Relaxed structures: Fm-3m BaO(100) on Fm-3m LaP(100)

5 cells of BaO(100) on 4 of LaP(100), with [031] along [011]; the film is strained by −1.9% and −1.9% in the plane and +1.6% along its normal. The learned potential PET-MAD placed the film on the substrate, for up to three pairs of terminations. DFT then relaxed up to 6 Å on each side of the interface, with the rest of the substrate held and the rest of the film rigid, and the same atoms of each slab alone.

The interface (35 Ba, 32 La, 35 O and 32 P atoms), relaxed in r2SCAN+rVV10:
134
Lattice="8.5556 0 0 0 8.5556 0 0 0 56" pbc="T T F"
P 4.277 0.009 7.414
P 8.554 0.009 7.414
P 4.277 4.287 7.414
P 8.554 4.287 7.414
La 2.141 2.151 7.465
La 6.419 2.151 7.465
La 2.141 6.429 7.465
La 6.419 6.429 7.465
La 0.003 0.008 10.409
La 4.281 0.008 10.409
P 2.133 2.144 10.377
P 6.411 2.144 10.377
La 0.003 4.286 10.409
La 4.281 4.286 10.409
P 2.133 6.421 10.377
P 6.411 6.421 10.377
P 0 0 13.389
P 4.278 0 13.389
La 2.139 2.139 13.389
La 6.417 2.139 13.389
P 0 4.278 13.389
P 4.278 4.278 13.389
La 2.139 6.417 13.389
La 6.417 6.417 13.389
La 0 0 16.414
La 4.278 0 16.414
P 2.139 2.139 16.414
P 6.417 2.139 16.414
La 0 4.278 16.414
La 4.278 4.278 16.414
P 2.139 6.417 16.414
P 6.417 6.417 16.414
P 0 0 19.439
P 4.278 0 19.439
La 2.139 2.139 19.439
La 6.417 2.139 19.439
P 0 4.278 19.439
P 4.278 4.278 19.439
La 2.139 6.417 19.439
La 6.417 6.417 19.439
La 0 0 22.464
La 4.278 0 22.464
P 2.139 2.139 22.464
P 6.417 2.139 22.464
La 0 4.278 22.464
La 4.278 4.278 22.464
P 2.139 6.417 22.464
P 6.417 6.417 22.464
P 8.548 0.006 25.442
P 8.554 4.264 25.449
P 4.272 0.005 25.5
La 2.191 2.141 25.501
La 6.367 2.14 25.517
P 4.295 4.279 25.498
La 2.188 6.413 25.462
La 6.372 6.416 25.494
La 0.057 4.25 28.284
La 8.523 8.518 28.265
P 2.073 6.389 28.42
P 2.097 2.147 28.542
P 6.505 6.439 28.515
La 4.102 0.012 28.737
P 6.481 2.138 28.674
La 4.397 4.39 28.746
O 4.627 4.72 31.037
O 3.656 8.474 31.025
Ba 2.294 6.049 31.624
Ba 0.626 1.101 31.67
Ba 6.062 7.726 31.717
Ba 4.047 2.396 31.82
Ba 7.338 4.251 31.756
O 1.254 3.587 32.064
O 8.51 7.088 32.05
O 6.688 1.706 32.197
O 7.386 4.348 34.542
O 5.74 7.648 34.516
O 0.765 0.924 34.583
O 4.057 2.58 34.559
Ba 1.465 3.51 34.59
Ba 8.397 6.893 34.576
Ba 3.231 0.028 34.666
Ba 6.686 1.711 34.666
Ba 4.898 5.141 34.672
O 2.435 6.083 34.675
O 3.218 0.039 37.424
Ba 0.652 0.894 37.424
O 6.641 1.75 37.424
Ba 4.074 2.605 37.424
O 1.507 3.461 37.424
Ba 7.496 4.316 37.424
O 4.929 5.172 37.424
Ba 2.363 6.027 37.424
O 8.352 6.883 37.424
Ba 5.785 7.739 37.424
Ba 3.218 0.039 40.226
O 0.652 0.894 40.226
Ba 6.641 1.75 40.226
O 4.074 2.605 40.226
Ba 1.507 3.461 40.226
O 7.496 4.316 40.226
Ba 4.929 5.172 40.226
O 2.363 6.027 40.226
Ba 8.352 6.883 40.226
O 5.785 7.739 40.226
O 3.218 0.039 43.028
Ba 0.652 0.894 43.028
O 6.641 1.75 43.028
Ba 4.074 2.605 43.028
O 1.507 3.461 43.028
Ba 7.496 4.316 43.028
O 4.929 5.172 43.028
Ba 2.363 6.027 43.028
O 8.352 6.883 43.028
Ba 5.785 7.739 43.028
Ba 3.219 0.041 45.842
Ba 6.642 1.752 45.842
Ba 1.508 3.463 45.842
Ba 4.931 5.174 45.842
Ba 8.353 6.885 45.842
O 0.645 0.897 45.906
O 4.067 2.608 45.906
O 7.489 4.319 45.906
O 2.356 6.03 45.906
O 5.778 7.741 45.906
O 3.216 0.029 48.461
O 6.638 1.741 48.461
O 1.504 3.452 48.461
O 4.927 5.163 48.461
O 8.349 6.874 48.461
Ba 0.652 0.891 48.621
Ba 4.074 2.602 48.621
Ba 7.496 4.313 48.621
Ba 2.363 6.024 48.621
Ba 5.785 7.736 48.621

The strained slab of Fm-3m BaO(100) alone (35 Ba and 35 O atoms), relaxed in r2SCAN+rVV10:
70
Lattice="8.5556 0 0 0 8.5556 0 0 0 30.24" pbc="T T F"
Ba 0.658 0.901 6.735
Ba 4.08 2.612 6.735
Ba 7.502 4.322 6.736
Ba 2.368 6.033 6.734
Ba 5.79 7.745 6.735
O 3.222 0.042 6.889
O 6.644 1.753 6.89
O 1.511 3.465 6.89
O 4.932 5.175 6.889
O 8.355 6.887 6.89
O 0.656 0.901 9.416
O 4.079 2.612 9.417
O 7.501 4.323 9.415
O 2.367 6.034 9.417
O 5.79 7.745 9.416
Ba 3.224 0.045 9.509
Ba 6.646 1.755 9.509
Ba 1.513 3.467 9.51
Ba 4.935 5.178 9.509
Ba 8.358 6.889 9.509
O 3.226 0.045 12.323
Ba 0.659 0.9 12.323
O 6.648 1.756 12.323
Ba 4.081 2.611 12.323
O 1.515 3.467 12.323
Ba 7.503 4.323 12.323
O 4.937 5.178 12.323
Ba 2.37 6.034 12.323
O 8.359 6.889 12.323
Ba 5.792 7.745 12.323
Ba 3.226 0.045 15.125
O 0.659 0.9 15.125
Ba 6.648 1.756 15.125
O 4.081 2.611 15.125
Ba 1.515 3.467 15.125
O 7.503 4.323 15.125
Ba 4.937 5.178 15.125
O 2.37 6.034 15.125
Ba 8.359 6.889 15.125
O 5.792 7.745 15.125
O 3.226 0.045 17.927
Ba 0.659 0.9 17.927
O 6.648 1.756 17.927
Ba 4.081 2.611 17.927
O 1.515 3.467 17.927
Ba 7.503 4.323 17.927
O 4.937 5.178 17.927
Ba 2.37 6.034 17.927
O 8.359 6.889 17.927
Ba 5.792 7.745 17.927
Ba 3.227 0.047 20.741
Ba 6.649 1.758 20.741
Ba 1.516 3.469 20.741
Ba 4.938 5.181 20.741
Ba 8.36 6.892 20.741
O 0.652 0.903 20.805
O 4.074 2.614 20.805
O 7.497 4.325 20.805
O 2.363 6.036 20.805
O 5.786 7.747 20.805
O 3.223 0.036 23.36
O 6.645 1.747 23.36
O 1.512 3.458 23.36
O 4.934 5.169 23.36
O 8.356 6.88 23.36
Ba 0.659 0.897 23.521
Ba 4.081 2.608 23.521
Ba 7.503 4.319 23.521
Ba 2.37 6.031 23.521
Ba 5.792 7.742 23.521
